Relaxed surfaces of MnGeO4 (Cmmm)

Miller indices refer to the conventional cell with roughly a = 6.2 Å, b = 6.2 Å, c = 2.9 Å. A slab's termination, or an adsorbate's site, needn't be the most stable one. Unless it was free, the lattice is the bulk crystal's, which may come from another functional.

A (110) slab with H2O added as an adsorbate (8 Ge, 2 H, 8 Mn and 33 O atoms), relaxed in r2SCAN with the first 14 atoms held:
51
Lattice="5.7317 0 0 2.8658 8.8131 0 0 0 23.0929" pbc="T T F"
Mn 5.725 0.279 6.4
Mn 2.859 4.698 6.441
O 1.403 1.14 6.482
O 4.315 1.139 6.483
O 4.267 5.563 6.47
O 7.183 5.563 6.471
O 2.859 3.12 7.231
O 5.724 7.548 7.314
O 2.859 7.573 7.278
O 5.725 3.165 7.391
Ge 1.392 2.261 8.087
Ge 4.326 2.261 8.087
Ge 4.361 6.666 8.074
Ge 7.088 6.665 8.074
O 2.86 5.683 8.754
O 5.726 1.225 8.864
O 2.859 1.357 8.894
O 5.725 5.65 8.886
O 1.438 3.48 9.536
O 4.279 3.477 9.539
O 4.304 7.949 9.476
O 7.147 7.949 9.481
Mn 5.73 0.009 10.243
Mn 2.858 4.419 10.299
Mn 5.727 4.403 10.303
Mn 2.857 0.022 10.377
O 4.297 5.337 11.063
O 7.152 5.342 11.068
O 1.339 0.822 11.294
O 4.387 0.835 11.309
O 2.867 7.427 11.626
O 5.721 7.479 11.596
O 2.856 3.259 11.746
O 5.726 3.2 11.833
Ge 4.383 6.523 12.504
Ge 7.063 6.531 12.527
Ge 4.247 2.433 12.748
Ge 1.462 2.476 12.785
Mn 2.866 8.744 12.947
O 2.853 5.644 13.232
O 2.846 1.488 13.373
O 5.72 5.729 13.367
O 5.726 1.606 13.64
O 7.292 7.925 13.714
O 4.149 7.87 13.765
O 4.234 3.61 14.231
O 1.539 3.63 14.252
Mn 2.9 4.555 14.605
H 3.787 6.914 15.095
O 3.511 6.208 15.768
H 2.812 6.633 16.279

A (110) slab with H2O added as an adsorbate (8 Ge, 2 H, 8 Mn and 33 O atoms, net moment 2 μB), relaxed in r2SCAN with the first 14 atoms held:
51
Lattice="5.7317 0 0 2.8658 8.8131 0 0 0 23.0929" pbc="T T F"
Mn 5.725 0.279 6.4
Mn 2.859 4.698 6.441
O 1.403 1.14 6.482
O 4.315 1.139 6.483
O 4.267 5.563 6.47
O 7.183 5.563 6.471
O 2.859 3.12 7.231
O 5.724 7.548 7.314
O 2.859 7.573 7.278
O 5.725 3.165 7.391
Ge 1.392 2.261 8.087
Ge 4.326 2.261 8.087
Ge 4.361 6.666 8.074
Ge 7.088 6.665 8.074
O 2.859 1.327 8.834
O 2.859 5.683 8.752
O 5.726 1.199 8.863
O 5.725 5.666 8.892
O 1.454 3.519 9.513
O 4.263 3.523 9.507
O 4.277 7.891 9.527
O 7.173 7.891 9.525
Mn 2.857 0.017 10.299
Mn 5.723 4.43 10.294
Mn 2.861 4.466 10.294
Mn 2.861 8.799 10.32
O 1.452 0.94 11.11
O 4.271 0.93 11.102
O 4.299 5.366 11.102
O 7.146 5.36 11.108
O 5.718 3.058 11.636
O 2.877 3.264 11.739
O 5.722 7.625 11.734
O 2.854 7.539 11.782
Ge 1.428 2.224 12.491
Ge 4.307 2.191 12.47
Ge 4.316 6.623 12.557
Ge 7.115 6.61 12.564
O 5.735 1.22 13.255
O 2.849 5.7 13.376
O 5.707 5.835 13.371
O 2.879 1.635 13.455
O 1.18 3.477 13.901
O 4.578 3.415 13.996
H 5.523 3.807 13.961
Mn 2.851 3.955 14.005
O 4.212 7.848 14.122
O 7.223 7.85 14.111
Mn 2.851 8.714 14.422
H 5.67 1.752 15.694
O 5.711 0.802 15.897

A (110) slab with NH3 added as an adsorbate (8 Ge, 3 H, 8 Mn, 1 N and 32 O atoms), relaxed in r2SCAN with the first 14 atoms held:
52
Lattice="5.7317 0 0 2.8658 8.8131 0 0 0 23.0929" pbc="T T F"
Mn 5.725 0.279 6.4
Mn 2.859 4.698 6.441
O 1.403 1.14 6.482
O 4.315 1.139 6.483
O 4.267 5.563 6.47
O 7.183 5.563 6.471
O 2.859 3.12 7.231
O 5.724 7.548 7.314
O 2.859 7.573 7.278
O 5.725 3.165 7.391
Ge 1.392 2.261 8.087
Ge 4.326 2.261 8.087
Ge 4.361 6.666 8.074
Ge 7.088 6.665 8.074
O 5.726 1.185 8.824
O 2.86 1.325 8.816
O 2.861 5.668 8.753
O 5.725 5.651 8.895
O 1.447 3.493 9.55
O 4.285 7.894 9.51
O 7.166 7.892 9.512
O 4.272 3.491 9.553
Mn 2.86 0.041 10.267
Mn 5.723 4.427 10.326
Mn 2.863 4.463 10.312
Mn 8.591 8.81 10.289
O 1.423 0.968 11.048
O 4.304 0.973 11.039
O 4.288 5.382 11.098
O 7.161 5.38 11.095
O 5.721 7.651 11.692
O 5.737 3.119 11.791
O 2.86 3.279 11.821
O 2.851 7.573 11.763
Ge 1.458 2.14 12.515
Ge 4.284 2.167 12.491
Ge 7.093 6.658 12.517
Ge 4.342 6.699 12.553
O 2.886 1.279 13.24
O 5.73 1.263 13.324
O 2.854 5.75 13.34
O 5.71 5.8 13.297
Mn 2.854 4.146 14.026
O 1.447 3.273 14.141
O 4.29 3.316 14.119
O 7.167 7.738 14.085
O 4.171 7.822 14.095
Mn 8.498 8.687 14.435
H 3.575 1.013 15.126
N 4.398 0.983 15.746
H 4.693 1.947 15.867
H 4.129 0.576 16.633

A (110) slab with NH3 added as an adsorbate (8 Ge, 3 H, 8 Mn, 1 N and 32 O atoms), relaxed in r2SCAN with the first 14 atoms held:
52
Lattice="5.7317 0 0 2.8658 8.8131 0 0 0 23.0929" pbc="T T F"
Mn 5.725 0.279 6.4
Mn 2.859 4.698 6.441
O 1.403 1.14 6.482
O 4.315 1.139 6.483
O 4.267 5.563 6.47
O 7.183 5.563 6.471
O 2.859 3.12 7.231
O 5.724 7.548 7.314
O 2.859 7.573 7.278
O 5.725 3.165 7.391
Ge 1.392 2.261 8.087
Ge 4.326 2.261 8.087
Ge 4.361 6.666 8.074
Ge 7.088 6.665 8.074
O 5.726 1.184 8.823
O 2.86 1.326 8.816
O 2.86 5.668 8.753
O 5.726 5.651 8.896
O 4.285 7.892 9.511
O 7.166 7.89 9.512
O 1.447 3.494 9.553
O 4.273 3.493 9.554
Mn 2.861 0.04 10.267
Mn 5.724 4.427 10.328
Mn 2.862 4.465 10.314
Mn 8.591 8.81 10.287
O 1.421 0.969 11.04
O 4.305 0.972 11.036
O 4.289 5.385 11.1
O 7.162 5.381 11.101
O 5.723 7.652 11.692
O 5.733 3.119 11.794
O 2.863 3.286 11.825
O 2.853 7.574 11.767
Ge 1.46 2.14 12.507
Ge 4.281 2.158 12.496
Ge 4.345 6.695 12.548
Ge 7.096 6.665 12.525
O 2.879 1.278 13.23
O 5.734 1.263 13.321
O 2.858 5.752 13.35
O 5.715 5.804 13.303
Mn 2.853 4.144 14.025
O 1.444 3.281 14.136
O 4.286 3.297 14.142
O 4.183 7.82 14.091
O 7.177 7.752 14.095
Mn 8.519 8.692 14.439
H 4.499 1.958 15.493
H 3.568 0.617 15.656
N 4.499 0.99 15.836
H 4.686 0.983 16.832

A (110) slab with NH3 added as an adsorbate (8 Ge, 3 H, 8 Mn, 1 N and 32 O atoms, net moment 2 μB), relaxed in r2SCAN with the first 14 atoms held:
52
Lattice="5.7317 0 0 2.8658 8.8131 0 0 0 23.0929" pbc="T T F"
Mn 5.725 0.279 6.4
Mn 2.859 4.698 6.441
O 1.403 1.14 6.482
O 4.315 1.139 6.483
O 4.267 5.563 6.47
O 7.183 5.563 6.471
O 2.859 3.12 7.231
O 5.724 7.548 7.314
O 2.859 7.573 7.278
O 5.725 3.165 7.391
Ge 1.392 2.261 8.087
Ge 4.326 2.261 8.087
Ge 4.361 6.666 8.074
Ge 7.088 6.665 8.074
O 2.863 5.645 8.744
O 5.721 1.199 8.83
O 2.859 1.339 8.817
O 5.723 5.626 8.886
O 4.267 7.901 9.509
O 7.16 7.901 9.488
O 1.439 3.441 9.589
O 4.293 3.462 9.579
Mn 5.671 0.034 10.297
Mn 2.888 0.075 10.253
Mn 2.892 4.396 10.333
Mn 5.71 4.414 10.317
O 4.278 0.941 11.043
O 7.168 5.353 10.997
O 1.402 0.953 11.148
O 4.313 5.385 11.126
O 5.773 7.635 11.618
O 2.848 3.284 11.834
O 2.795 7.62 11.78
O 5.722 3.26 12.004
Ge 7.128 6.548 12.286
Ge 1.348 2.088 12.536
Ge 4.388 6.79 12.537
Ge 4.197 2.737 13.067
O 2.856 5.806 13.241
O 5.846 6.016 13.383
O 5.601 1.485 13.646
O 2.728 1.783 13.648
O 4.372 8.154 13.762
O 4.197 3.971 14.424
Mn 2.849 8.473 14.564
H 5.945 8.399 14.724
Mn 2.995 5.172 14.908
O 1.723 4.428 15.427
N 6.698 8.693 15.373
O 3.019 6.817 15.513
H 3.589 0.838 15.606
H 6.621 8.107 16.199

A (110) slab with NH3 added as an adsorbate (8 Ge, 3 H, 8 Mn, 1 N and 32 O atoms), relaxed in r2SCAN with the first 14 atoms held:
52
Lattice="5.7317 0 0 2.8658 8.8131 0 0 0 23.0929" pbc="T T F"
Mn 5.725 0.279 6.4
Mn 2.859 4.698 6.441
O 1.403 1.14 6.482
O 4.315 1.139 6.483
O 4.267 5.563 6.47
O 7.183 5.563 6.471
O 2.859 3.12 7.231
O 5.724 7.548 7.314
O 2.859 7.573 7.278
O 5.725 3.165 7.391
Ge 1.392 2.261 8.087
Ge 4.326 2.261 8.087
Ge 4.361 6.666 8.074
Ge 7.088 6.665 8.074
O 2.859 5.671 8.738
O 5.724 1.186 8.838
O 2.859 1.327 8.84
O 5.724 5.649 8.88
O 1.439 3.503 9.523
O 4.278 3.504 9.521
O 4.283 7.884 9.537
O 7.166 7.882 9.539
Mn 2.862 0.036 10.305
Mn 5.721 0.02 10.308
Mn 2.859 4.444 10.283
Mn 5.723 4.423 10.301
O 1.404 0.956 11.084
O 4.312 0.957 11.087
O 4.287 5.384 11.068
O 7.165 5.39 11.058
O 2.854 3.245 11.696
O 5.723 7.597 11.733
O 5.722 3.151 11.757
O 2.866 7.607 11.89
Ge 1.473 2.236 12.511
Ge 4.366 6.556 12.533
Ge 7.097 6.58 12.505
Ge 4.245 2.277 12.551
O 2.866 1.315 13.209
O 2.857 5.651 13.292
O 5.745 5.703 13.318
O 5.717 1.403 13.401
Mn 2.869 8.56 13.997
O 1.438 3.328 14.073
O 4.163 3.42 14.091
O 4.265 7.679 14.14
O 7.188 7.709 14.131
Mn 2.759 4.29 14.43
H 6.435 5.483 15.077
N 7.198 5.321 15.755
H 7.465 6.229 16.115
H 6.835 4.744 16.504

A (110) slab with NH3 added as an adsorbate (8 Ge, 3 H, 8 Mn, 1 N and 32 O atoms), relaxed in r2SCAN with the first 14 atoms held:
52
Lattice="5.7317 0 0 2.8658 8.8131 0 0 0 23.0929" pbc="T T F"
Mn 5.725 0.279 6.4
Mn 2.859 4.698 6.441
O 1.403 1.14 6.482
O 4.315 1.139 6.483
O 4.267 5.563 6.47
O 7.183 5.563 6.471
O 2.859 3.12 7.231
O 5.724 7.548 7.314
O 2.859 7.573 7.278
O 5.725 3.165 7.391
Ge 1.392 2.261 8.087
Ge 4.326 2.261 8.087
Ge 4.361 6.666 8.074
Ge 7.088 6.665 8.074
O 5.725 1.185 8.824
O 2.859 1.326 8.817
O 2.859 5.669 8.755
O 5.723 5.651 8.896
O 1.447 3.494 9.549
O 4.285 7.894 9.51
O 7.165 7.894 9.51
O 4.272 3.491 9.552
Mn 2.859 0.041 10.267
Mn 5.722 4.427 10.325
Mn 2.862 4.463 10.312
Mn 8.59 8.81 10.289
O 1.421 0.967 11.049
O 4.302 0.972 11.04
O 4.287 5.38 11.099
O 7.159 5.379 11.094
O 5.72 7.649 11.69
O 5.737 3.116 11.79
O 2.861 3.278 11.819
O 2.849 7.572 11.76
Ge 1.458 2.14 12.516
Ge 4.283 2.167 12.49
Ge 7.09 6.656 12.515
Ge 4.339 6.701 12.553
O 2.885 1.276 13.238
O 5.728 1.265 13.327
O 2.852 5.75 13.338
O 5.706 5.8 13.297
Mn 2.856 4.15 14.028
O 1.451 3.272 14.135
O 4.285 3.31 14.122
O 7.164 7.732 14.084
O 4.165 7.824 14.094
Mn 8.49 8.688 14.435
H 3.565 1.023 15.1
N 4.37 0.961 15.742
H 4.668 1.915 15.922
H 4.07 0.51 16.598

A (110) slab (8 Ge, 8 Mn and 32 O atoms), relaxed in r2SCAN with the first 14 atoms held:
48
Lattice="5.7317 0 0 2.8658 8.8131 0 0 0 23.0929" pbc="T T F"
Mn 5.725 0.279 6.4
Mn 2.859 4.698 6.441
O 1.403 1.14 6.482
O 4.315 1.139 6.483
O 4.267 5.563 6.47
O 7.183 5.563 6.471
O 2.859 3.12 7.231
O 5.724 7.548 7.314
O 2.859 7.573 7.278
O 5.725 3.165 7.391
Ge 1.392 2.261 8.087
Ge 4.326 2.261 8.087
Ge 4.361 6.666 8.074
Ge 7.088 6.665 8.074
O 2.859 5.668 8.742
O 5.725 1.183 8.83
O 2.859 1.326 8.827
O 5.724 5.649 8.885
O 1.442 3.497 9.537
O 4.276 3.497 9.537
O 4.283 7.885 9.529
O 7.167 7.885 9.528
Mn 2.859 0.039 10.286
Mn 5.725 0.009 10.301
Mn 5.725 4.427 10.31
Mn 2.859 4.455 10.296
O 1.41 0.968 11.059
O 4.308 0.968 11.059
O 4.282 5.392 11.069
O 7.167 5.393 11.069
O 5.725 7.629 11.713
O 5.725 3.139 11.77
O 2.859 3.282 11.766
O 2.859 7.61 11.857
Ge 1.461 2.205 12.51
Ge 4.257 2.205 12.51
Ge 4.361 6.611 12.523
Ge 7.088 6.611 12.523
O 2.859 1.298 13.204
O 2.859 5.703 13.32
O 5.725 5.729 13.283
O 5.725 1.348 13.368
O 1.454 3.325 14.115
O 4.264 3.326 14.115
O 4.266 7.713 14.129
O 7.183 7.713 14.129
Mn 2.859 4.191 14.207
Mn 2.859 8.58 14.152
